Relaxed point defects in LaYCu4 (P6/mmm)

Each is one defect in a periodic cell, named by the atoms that it adds and removes. Nearby atoms may have rearranged, and its site needn't be the most stable one. Unless it was free, the lattice is the bulk crystal's, which may come from another functional.

One interstitial H atom (Cu12HLa3Y3), relaxed in r2SCAN with the lattice free:
19
Lattice="-6.3716 -3.6787 0 6.3716 -3.6787 0 0 0 7.4871" pbc="T T T"
H -0.001 -4.907 0.037
La -2.13 -3.677 0.037
La 2.128 -3.677 0.037
La -0.001 -0.008 0.037
Cu -0.001 -4.907 1.869
Cu -4.21 -2.476 2.121
Cu 4.208 -2.476 2.121
Cu -0.001 -2.41 2.121
Cu -2.125 -1.228 2.156
Cu 2.123 -1.228 2.156
Y -0.001 -7.23 3.78
Y -2.013 -3.745 3.78
Y 2.012 -3.745 3.78
Cu -4.21 -2.476 5.44
Cu 4.208 -2.476 5.44
Cu -0.001 -2.41 5.44
Cu -2.125 -1.228 5.405
Cu 2.123 -1.228 5.405
Cu -0.001 -4.907 5.692
